Relaxed structures from a DFT study of a vacancy of N next to interstitial H in GaN (P63mc)

They can include metastable forms and reference structures, such as a clean host or a free molecule. Learned potentials proposed many of the starting structures, and made any amorphous part.

A periodic cell (Ga78HN77), relaxed in HSE06:
156
Lattice="11.1438 -2.7574 5.1846 -1.592 -8.2721 10.3692 6.3679 -5.5148 -10.3692" pbc="T T T"
N 7.994 -6.506 -8.422
Ga 6.37 -7.371 -7.777
N 6.373 -7.351 -5.823
N 9.567 -7.364 -5.818
N 12.755 -7.349 -5.809
N 4.741 -4.613 -5.762
Ga 6.375 -9.196 -5.198
Ga 4.771 -6.463 -5.162
Ga 7.973 -6.461 -5.157
Ga 11.156 -6.437 -5.179
N 6.382 -9.18 -3.252
N 15.889 -9.264 -3.237
N 9.554 -9.194 -3.23
N 12.732 -9.197 -3.228
N 4.775 -6.438 -3.222
N 7.972 -6.437 -3.216
N 11.158 -6.435 -3.224
N 3.175 -3.67 -3.215
N 6.37 -3.682 -3.242
Ga 14.298 -10.158 -2.596
Ga 4.773 -10.08 -2.634
Ga 7.959 -10.112 -2.597
Ga 11.139 -10.119 -2.593
Ga 6.373 -7.35 -2.591
Ga 9.562 -7.358 -2.584
Ga 12.74 -7.36 -2.584
Ga 4.775 -4.592 -2.598
Ga 7.965 -4.593 -2.591
Ga 15.84 -7.496 -2.494
N 4.776 -10.003 -0.72
N 3.173 -7.319 -0.651
N 6.32 -12.827 -0.589
N 7.961 -10.108 -0.643
N 11.141 -10.113 -0.639
N 14.32 -10.117 -0.643
N 9.555 -7.351 -0.633
N 12.731 -7.353 -0.634
N 6.379 -7.318 -0.646
N 4.778 -4.581 -0.644
N 7.968 -4.58 -0.636
N 11.147 -4.59 -0.624
N 3.182 -1.823 -0.641
Ga 11.134 -11.953 -0.008
Ga 14.313 -11.956 -0.015
Ga 7.936 -11.946 0.005
Ga 6.379 -9.155 -0.028
Ga 9.55 -9.192 0.001
Ga 12.73 -9.194 0
Ga 4.775 -6.42 -0.01
Ga 7.967 -6.417 0.001
Ga 11.141 -6.43 0.007
Ga 14.306 -6.425 0.024
Ga 3.182 -3.668 -0.008
Ga 6.37 -3.67 0
Ga 1.587 -0.9 -0.004
Ga 4.776 -11.765 0.135
N 11.13 -11.949 1.949
N 14.307 -11.937 1.931
N 3.163 -9.156 1.923
N 6.391 -9.157 1.922
N 4.779 -6.43 1.944
N 3.195 -3.7 1.948
N 9.562 -14.71 1.96
N 7.912 -11.97 1.971
N 9.544 -9.199 1.954
N 12.727 -9.185 1.952
N 1.586 -6.432 1.952
N 7.966 -6.418 1.955
N 11.139 -6.429 1.959
N 6.373 -3.67 1.956
N 9.559 -3.653 1.969
Ga 4.776 -10.194 2.362
H 4.778 -12.935 2.625
Ga 9.552 -12.872 2.598
Ga 12.73 -12.865 2.589
Ga 7.94 -10.11 2.586
Ga 11.138 -10.11 2.592
Ga 14.318 -10.104 2.587
Ga 9.547 -7.354 2.59
Ga 3.187 -7.345 2.585
Ga 6.368 -7.345 2.582
Ga 12.728 -7.349 2.599
Ga 1.594 -4.603 2.589
Ga 4.788 -4.603 2.589
Ga 7.969 -4.584 2.594
Ga 11.145 -4.589 2.598
Ga 3.218 -1.882 2.595
Ga 6.383 -1.836 2.601
Ga 6.451 -13.011 2.689
N 4.775 -10.168 4.423
N 9.56 -12.871 4.55
N 12.736 -12.865 4.543
N 1.588 -10.113 4.546
N 7.963 -10.118 4.538
N 11.142 -10.11 4.546
N 3.187 -7.362 4.541
N 6.364 -7.363 4.536
N 9.551 -7.353 4.544
N 12.73 -7.341 4.549
N 1.6 -4.603 4.544
N 4.785 -4.601 4.545
N 7.967 -4.591 4.548
N 14.375 -15.585 4.598
N 6.407 -12.887 4.607
N 11.144 -4.589 4.553
Ga 3.209 -9.217 5.137
Ga 6.344 -9.22 5.131
Ga 12.763 -14.7 5.196
Ga 4.778 -11.963 5.168
Ga 7.985 -11.943 5.209
Ga 11.151 -11.948 5.187
Ga 14.318 -11.911 5.157
Ga 9.548 -9.191 5.18
Ga 12.728 -9.179 5.185
Ga 1.593 -6.445 5.187
Ga 4.776 -6.443 5.179
Ga 7.955 -6.44 5.175
Ga 11.139 -6.428 5.186
Ga 3.192 -3.689 5.187
Ga 6.374 -3.678 5.185
Ga 9.559 -3.659 5.182
N 11.152 -11.962 7.141
N 3.192 -9.199 7.109
N 6.355 -9.213 7.102
N 9.551 -9.202 7.134
N 7.945 -6.467 7.131
N 1.582 -6.439 7.145
N 4.769 -6.44 7.135
N 11.141 -6.446 7.14
N 12.786 -14.725 7.161
N 7.972 -11.95 7.154
Ga 9.562 -12.868 7.792
Ga 12.758 -12.865 7.777
Ga 1.595 -10.098 7.774
Ga 4.773 -10.118 7.77
Ga 7.954 -10.109 7.77
Ga 11.147 -10.118 7.773
Ga 3.176 -7.363 7.768
Ga 6.352 -7.381 7.759
Ga 9.549 -7.366 7.771
Ga -0.022 -7.331 7.809
N 4.776 -10.105 9.728
N 7.959 -10.102 9.725
N 11.144 -10.11 9.728
N 3.167 -7.351 9.731
N 6.355 -7.363 9.718
N 9.55 -7.351 9.726
Ga 7.965 -11.934 10.379
Ga 11.148 -11.94 10.38
Ga 3.184 -9.189 10.371
Ga 6.369 -9.194 10.375
Ga 9.553 -9.19 10.365
N 11.143 -11.931 12.339
N 6.38 -9.19 12.333
N 9.553 -9.173 12.315
Ga 7.984 -10.086 12.997

A periodic cell (Ga78HN77, charge +1, net moment 1 μB), relaxed in HSE06:
156
Lattice="11.1438 -2.7574 5.1846 -1.592 -8.2721 10.3692 6.3679 -5.5148 -10.3692" pbc="T T T"
N 7.937 -6.421 -8.432
Ga 6.354 -7.349 -7.782
N 9.551 -7.276 -5.891
N 6.369 -7.352 -5.824
N 12.733 -7.353 -5.823
N 4.774 -4.596 -5.823
Ga 6.378 -9.185 -5.175
Ga 4.776 -6.433 -5.185
Ga 7.947 -6.406 -5.211
Ga 11.156 -6.407 -5.21
H 9.547 -8.659 -3.641
N 7.942 -6.405 -3.251
N 11.162 -6.406 -3.25
N 6.444 -9.208 -3.215
N 12.66 -9.208 -3.216
N 15.895 -9.192 -3.231
N 4.787 -6.446 -3.23
N 3.183 -3.686 -3.231
N 6.358 -3.674 -3.234
Ga 4.795 -10.116 -2.588
Ga 14.309 -10.114 -2.587
Ga 6.376 -7.359 -2.586
Ga 12.728 -7.359 -2.587
Ga 15.913 -7.352 -2.593
Ga 9.552 -7.193 -2.614
Ga 4.775 -4.602 -2.593
Ga 7.95 -4.563 -2.595
Ga 7.951 -10.222 -2.51
Ga 11.152 -10.222 -2.51
N 9.552 -7.375 -0.691
N 6.366 -12.868 -0.642
N 4.78 -10.109 -0.638
N 7.95 -10.124 -0.592
N 11.158 -10.125 -0.591
N 14.328 -10.111 -0.637
N 3.187 -7.352 -0.633
N 6.37 -7.356 -0.637
N 12.735 -7.358 -0.639
N 4.777 -4.596 -0.637
N 7.963 -4.599 -0.643
N 11.143 -4.599 -0.644
N 3.182 -1.837 -0.637
Ga 7.96 -11.976 0.023
Ga 11.151 -11.976 0.026
Ga 4.773 -11.949 0
Ga 14.335 -11.95 0.004
Ga 3.185 -9.191 0.001
Ga 6.355 -9.187 0.018
Ga 9.554 -9.204 0.003
Ga 12.752 -9.187 0.019
Ga 4.776 -6.433 0
Ga 7.956 -6.436 -0.005
Ga 11.149 -6.438 -0.007
Ga 14.328 -6.434 -0.001
Ga 3.183 -3.676 -0.006
Ga 6.369 -3.678 -0.003
Ga 9.553 -3.677 0
Ga 1.579 -0.921 -0.014
N 9.565 -14.695 1.939
N 7.964 -6.435 1.946
N 11.137 -6.444 1.942
N 7.961 -11.952 1.965
N 11.156 -11.95 1.968
N 14.35 -11.951 1.958
N 4.767 -11.945 1.952
N 3.182 -9.191 1.954
N 6.365 -9.188 1.964
N 9.554 -9.19 1.95
N 12.744 -9.193 1.965
N 1.596 -6.425 1.956
N 4.777 -6.431 1.957
N 3.184 -3.664 1.958
N 6.368 -3.676 1.954
N 9.549 -3.678 1.953
Ga 3.179 -1.799 2.531
Ga 6.358 -12.858 2.589
Ga 9.559 -12.862 2.595
Ga 12.751 -12.871 2.598
Ga 4.771 -10.108 2.596
Ga 7.96 -10.107 2.592
Ga 11.148 -10.108 2.594
Ga 14.336 -10.113 2.599
Ga 3.184 -7.354 2.589
Ga 6.37 -7.35 2.594
Ga 9.55 -7.356 2.596
Ga 12.734 -7.354 2.594
Ga 1.588 -4.59 2.574
Ga 4.779 -4.593 2.575
Ga 7.959 -4.596 2.593
Ga 11.134 -4.606 2.586
Ga 6.371 -1.837 2.588
N 14.327 -15.625 4.546
N 12.739 -12.868 4.55
N 6.362 -12.847 4.541
N 9.558 -12.848 4.545
N 1.591 -10.112 4.544
N 4.773 -10.103 4.547
N 7.961 -10.1 4.544
N 11.146 -10.101 4.547
N 3.184 -7.352 4.544
N 6.365 -7.343 4.546
N 9.548 -7.348 4.547
N 12.733 -7.348 4.548
N 11.132 -4.598 4.54
N 1.607 -4.581 4.559
N 4.758 -4.582 4.559
N 7.944 -4.592 4.552
Ga 3.183 -3.592 5.001
Ga 12.736 -14.706 5.184
Ga 4.768 -11.939 5.181
Ga 7.96 -11.936 5.178
Ga 11.152 -11.937 5.181
Ga 3.181 -9.193 5.183
Ga 6.367 -9.187 5.18
Ga 9.552 -9.186 5.186
Ga 12.738 -9.187 5.183
Ga 1.598 -6.437 5.178
Ga 4.769 -6.437 5.179
Ga 7.957 -6.432 5.188
Ga 11.139 -6.432 5.183
Ga 6.357 -3.672 5.193
Ga 9.543 -3.676 5.182
N 12.724 -14.715 7.139
N 7.962 -11.945 7.134
N 11.153 -11.937 7.136
N 3.18 -9.205 7.138
N 6.371 -9.203 7.135
N 9.554 -9.185 7.141
N 1.589 -6.478 7.131
N 4.78 -6.48 7.132
N 7.957 -6.434 7.144
N 11.141 -6.43 7.14
Ga 12.735 -12.87 7.775
Ga 9.565 -12.835 7.774
Ga 1.589 -10.122 7.775
Ga 4.775 -10.113 7.774
Ga 7.966 -10.109 7.776
Ga 11.148 -10.101 7.776
Ga -0.018 -7.381 7.777
Ga 3.184 -7.381 7.783
Ga 6.387 -7.38 7.782
Ga 9.554 -7.349 7.782
N 4.783 -10.114 9.727
N 7.967 -10.112 9.731
N 11.149 -10.106 9.731
N 3.188 -7.355 9.733
N 6.376 -7.358 9.735
N 9.566 -7.348 9.74
Ga 11.145 -11.95 10.366
Ga 3.191 -9.197 10.358
Ga 6.374 -9.198 10.371
Ga 9.556 -9.191 10.37
N 11.138 -11.966 12.32
N 6.372 -9.192 12.325
N 9.556 -9.192 12.324
Ga 7.96 -10.111 12.962

A periodic cell (Ga78HN77, charge +2), relaxed in HSE06:
156
Lattice="11.1438 -2.7574 5.1846 -1.592 -8.2721 10.3692 6.3679 -5.5148 -10.3692" pbc="T T T"
N 7.953 -6.422 -8.422
Ga 6.364 -7.345 -7.788
N 6.366 -7.348 -5.829
N 9.552 -7.334 -5.827
N 12.737 -7.349 -5.829
N 4.776 -4.591 -5.827
Ga 6.351 -9.178 -5.201
Ga 4.773 -6.424 -5.188
Ga 7.944 -6.421 -5.201
Ga 11.161 -6.422 -5.2
N 6.379 -9.179 -3.242
N 12.724 -9.179 -3.241
N 15.917 -9.182 -3.238
N 4.778 -6.432 -3.234
N 7.957 -6.443 -3.241
N 11.146 -6.445 -3.241
N 3.184 -3.674 -3.23
N 6.362 -3.675 -3.235
H 9.55 -9.196 -3.081
Ga 4.751 -10.111 -2.594
Ga 14.352 -10.11 -2.594
Ga 6.356 -7.343 -2.583
Ga 12.75 -7.342 -2.581
Ga 15.921 -7.344 -2.596
Ga 4.772 -4.592 -2.591
Ga 7.95 -4.567 -2.594
Ga 7.807 -10.195 -2.528
Ga 11.298 -10.196 -2.527
Ga 9.552 -7.166 -2.525
N 6.372 -12.858 -0.646
N 4.781 -10.104 -0.646
N 7.965 -10.104 -0.639
N 11.142 -10.104 -0.639
N 14.324 -10.104 -0.644
N 3.184 -7.351 -0.642
N 6.37 -7.35 -0.64
N 9.553 -7.353 -0.638
N 12.737 -7.348 -0.638
N 4.777 -4.592 -0.633
N 7.964 -4.597 -0.646
N 11.144 -4.597 -0.644
N 3.185 -1.834 -0.633
Ga 7.962 -11.963 0.014
Ga 11.144 -11.963 0.013
Ga 4.775 -11.944 -0.004
Ga 14.325 -11.944 -0.006
Ga 6.353 -9.178 0.014
Ga 9.552 -9.187 0.01
Ga 12.751 -9.175 0.016
Ga 4.77 -6.433 -0.007
Ga 7.943 -6.422 0.015
Ga 11.163 -6.422 0.016
Ga 14.334 -6.426 0.001
Ga 3.184 -3.673 -0.003
Ga 6.372 -3.67 -0.01
Ga 1.588 -0.914 -0.011
N 9.56 -14.695 1.948
N 4.774 -11.943 1.948
N 14.328 -11.941 1.945
N 3.185 -9.19 1.949
N 9.552 -9.187 1.945
N 1.59 -6.44 1.948
N 4.779 -6.44 1.949
N 6.379 -3.67 1.947
N 9.556 -3.672 1.948
N 7.961 -11.944 1.954
N 11.146 -11.941 1.953
N 6.37 -9.19 1.954
N 12.735 -9.186 1.956
N 7.962 -6.431 1.955
N 11.144 -6.432 1.957
N 3.184 -3.672 1.981
Ga 1.563 -4.608 2.54
Ga 4.805 -4.607 2.541
Ga 3.184 -1.801 2.541
Ga 6.363 -12.855 2.589
Ga 9.555 -12.858 2.592
Ga 12.737 -12.864 2.59
Ga 4.774 -10.107 2.591
Ga 7.961 -10.106 2.595
Ga 11.145 -10.105 2.594
Ga 14.327 -10.106 2.591
Ga 3.183 -7.357 2.583
Ga 6.372 -7.354 2.593
Ga 9.553 -7.35 2.595
Ga 12.738 -7.347 2.598
Ga 7.97 -4.59 2.589
Ga 11.143 -4.591 2.589
Ga 6.376 -1.831 2.582
N 14.33 -15.619 4.54
N 6.368 -12.864 4.544
N 9.552 -12.866 4.545
N 12.737 -12.864 4.541
N 1.593 -10.107 4.542
N 4.776 -10.106 4.543
N 7.961 -10.107 4.543
N 11.141 -10.107 4.543
N 9.549 -7.35 4.544
N 3.184 -7.349 4.542
N 6.367 -7.349 4.546
N 1.577 -4.599 4.541
N 4.79 -4.599 4.542
N 7.959 -4.591 4.544
N 11.143 -4.59 4.541
N 12.736 -7.348 4.554
Ga 3.183 -3.673 4.825
Ga 12.743 -14.699 5.178
Ga 4.773 -11.943 5.178
Ga 7.961 -11.943 5.179
Ga 11.148 -11.944 5.177
Ga 14.326 -11.946 5.181
Ga 3.184 -9.194 5.179
Ga 6.369 -9.193 5.177
Ga 9.552 -9.188 5.182
Ga 12.734 -9.193 5.174
Ga 1.592 -6.449 5.168
Ga 4.775 -6.449 5.169
Ga 7.961 -6.431 5.179
Ga 11.138 -6.427 5.173
Ga 6.384 -3.663 5.169
Ga 9.554 -3.668 5.175
N 12.732 -14.705 7.133
N 7.96 -11.952 7.134
N 11.146 -11.95 7.132
N 3.182 -9.184 7.136
N 6.365 -9.192 7.131
N 9.55 -9.189 7.136
N 1.603 -6.424 7.128
N 4.763 -6.425 7.129
N 7.952 -6.427 7.135
N 11.133 -6.426 7.132
Ga 12.74 -12.865 7.773
Ga 9.561 -12.842 7.776
Ga 1.593 -10.111 7.777
Ga 4.773 -10.107 7.772
Ga 7.96 -10.108 7.772
Ga 11.139 -10.111 7.77
Ga -0.017 -7.368 7.774
Ga 3.183 -7.363 7.785
Ga 6.382 -7.371 7.774
Ga 9.545 -7.353 7.77
N 4.779 -10.106 9.725
N 7.961 -10.108 9.725
N 11.144 -10.107 9.727
N 3.185 -7.347 9.729
N 6.365 -7.346 9.723
N 9.551 -7.348 9.726
Ga 7.962 -11.943 10.366
Ga 11.147 -11.948 10.363
Ga 3.19 -9.192 10.361
Ga 6.371 -9.19 10.364
Ga 9.55 -9.189 10.361
N 11.148 -11.947 12.318
N 6.371 -9.184 12.317
N 9.557 -9.184 12.317
Ga 7.959 -10.106 12.956

A periodic cell (Ga78HN77, charge +1, net moment 1 μB), relaxed in HSE06:
156
Lattice="11.1438 -2.7574 5.1846 -1.592 -8.2721 10.3692 6.3679 -5.5148 -10.3692" pbc="T T T"
N 7.972 -6.488 -8.417
Ga 6.368 -7.384 -7.769
N 6.372 -7.357 -5.82
N 9.56 -7.363 -5.819
N 12.749 -7.353 -5.813
N 4.764 -4.613 -5.786
Ga 6.375 -9.201 -5.193
Ga 4.775 -6.465 -5.161
Ga 7.967 -6.464 -5.158
Ga 11.151 -6.439 -5.18
N 6.38 -9.184 -3.243
N 9.555 -9.196 -3.228
N 12.738 -9.198 -3.228
N 15.909 -9.244 -3.233
N 4.776 -6.439 -3.221
N 7.969 -6.438 -3.218
N 11.157 -6.438 -3.227
N 3.181 -3.677 -3.221
N 6.369 -3.681 -3.239
Ga 14.305 -10.151 -2.591
Ga 4.773 -10.081 -2.645
Ga 7.963 -10.113 -2.596
Ga 11.142 -10.118 -2.591
Ga 6.373 -7.351 -2.589
Ga 9.561 -7.36 -2.585
Ga 12.736 -7.363 -2.586
Ga 4.777 -4.597 -2.592
Ga 7.963 -4.597 -2.588
Ga 15.832 -7.485 -2.507
N 4.775 -10.032 -0.694
N 6.345 -12.853 -0.611
N 7.96 -10.113 -0.639
N 11.143 -10.115 -0.638
N 14.325 -10.116 -0.64
N 9.555 -7.356 -0.634
N 12.738 -7.356 -0.637
N 3.178 -7.334 -0.644
N 6.375 -7.335 -0.64
N 4.778 -4.59 -0.64
N 7.963 -4.589 -0.636
N 11.146 -4.598 -0.63
N 3.182 -1.833 -0.638
Ga 4.775 -11.849 -0.109
Ga 11.137 -11.953 -0.005
Ga 14.316 -11.956 -0.011
Ga 7.952 -11.946 0.002
Ga 6.385 -9.166 -0.022
Ga 9.554 -9.194 0.001
Ga 12.733 -9.196 0.001
Ga 4.776 -6.426 -0.005
Ga 7.968 -6.425 -0.001
Ga 11.144 -6.436 0.004
Ga 14.314 -6.432 0.02
Ga 3.184 -3.677 -0.004
Ga 6.369 -3.675 0.003
Ga 1.587 -0.926 -0.004
N 14.31 -11.941 1.94
N 3.159 -9.164 1.933
N 6.393 -9.165 1.933
N 9.552 -14.711 1.96
N 7.911 -11.965 1.965
N 11.129 -11.952 1.952
N 9.544 -9.202 1.955
N 12.729 -9.191 1.953
N 1.583 -6.435 1.952
N 4.778 -6.435 1.95
N 7.969 -6.425 1.954
N 11.142 -6.436 1.957
N 3.189 -3.696 1.951
N 6.371 -3.675 1.958
N 9.557 -3.669 1.962
H 4.778 -12.573 2.355
Ga 4.776 -10.009 2.522
Ga 9.553 -12.876 2.598
Ga 12.728 -12.868 2.588
Ga 7.956 -10.114 2.598
Ga 11.14 -10.112 2.593
Ga 14.32 -10.105 2.59
Ga 9.552 -7.358 2.592
Ga 12.731 -7.355 2.597
Ga 3.177 -7.326 2.593
Ga 6.378 -7.327 2.591
Ga 1.591 -4.603 2.592
Ga 4.784 -4.601 2.593
Ga 7.965 -4.59 2.594
Ga 11.145 -4.599 2.594
Ga 3.208 -1.878 2.597
Ga 6.374 -1.84 2.598
Ga 6.457 -13.001 2.678
N 9.552 -12.873 4.548
N 12.736 -12.869 4.545
N 1.592 -10.117 4.549
N 4.776 -10.141 4.477
N 7.96 -10.12 4.545
N 11.142 -10.114 4.547
N 3.187 -7.36 4.544
N 6.366 -7.361 4.542
N 9.551 -7.359 4.546
N 12.733 -7.349 4.548
N 1.599 -4.604 4.545
N 4.783 -4.601 4.547
N 7.965 -4.595 4.549
N 11.144 -4.598 4.55
N 14.35 -15.611 4.574
N 6.383 -12.886 4.584
Ga 12.745 -14.702 5.19
Ga 4.778 -11.961 5.183
Ga 11.144 -11.95 5.186
Ga 7.976 -11.948 5.205
Ga 14.311 -11.922 5.162
Ga 3.187 -9.202 5.171
Ga 6.367 -9.203 5.168
Ga 9.552 -9.195 5.185
Ga 12.729 -9.185 5.183
Ga 1.593 -6.441 5.186
Ga 4.777 -6.439 5.186
Ga 7.96 -6.441 5.182
Ga 11.141 -6.44 5.185
Ga 3.19 -3.688 5.188
Ga 6.371 -3.681 5.186
Ga 9.557 -3.683 5.181
N 7.966 -11.954 7.149
N 11.15 -11.963 7.141
N 3.189 -9.199 7.126
N 6.36 -9.208 7.122
N 9.55 -9.205 7.139
N 7.952 -6.46 7.136
N 1.59 -6.439 7.143
N 4.772 -6.44 7.139
N 11.14 -6.45 7.14
N 12.786 -14.721 7.152
Ga 9.557 -12.873 7.787
Ga 12.741 -12.871 7.785
Ga 1.595 -10.11 7.778
Ga 4.774 -10.118 7.778
Ga 7.957 -10.115 7.778
Ga 11.143 -10.12 7.778
Ga -0.002 -7.351 7.772
Ga 3.183 -7.36 7.775
Ga 6.357 -7.372 7.77
Ga 9.549 -7.369 7.777
N 4.774 -10.11 9.731
N 7.959 -10.109 9.732
N 11.144 -10.115 9.733
N 3.171 -7.355 9.735
N 6.358 -7.361 9.725
N 9.55 -7.356 9.733
Ga 7.962 -11.946 10.372
Ga 11.144 -11.95 10.374
Ga 3.183 -9.194 10.372
Ga 6.366 -9.195 10.37
Ga 9.552 -9.195 10.365
N 11.144 -11.947 12.332
N 6.37 -9.192 12.329
N 9.552 -9.182 12.329
Ga 7.963 -10.106 12.957
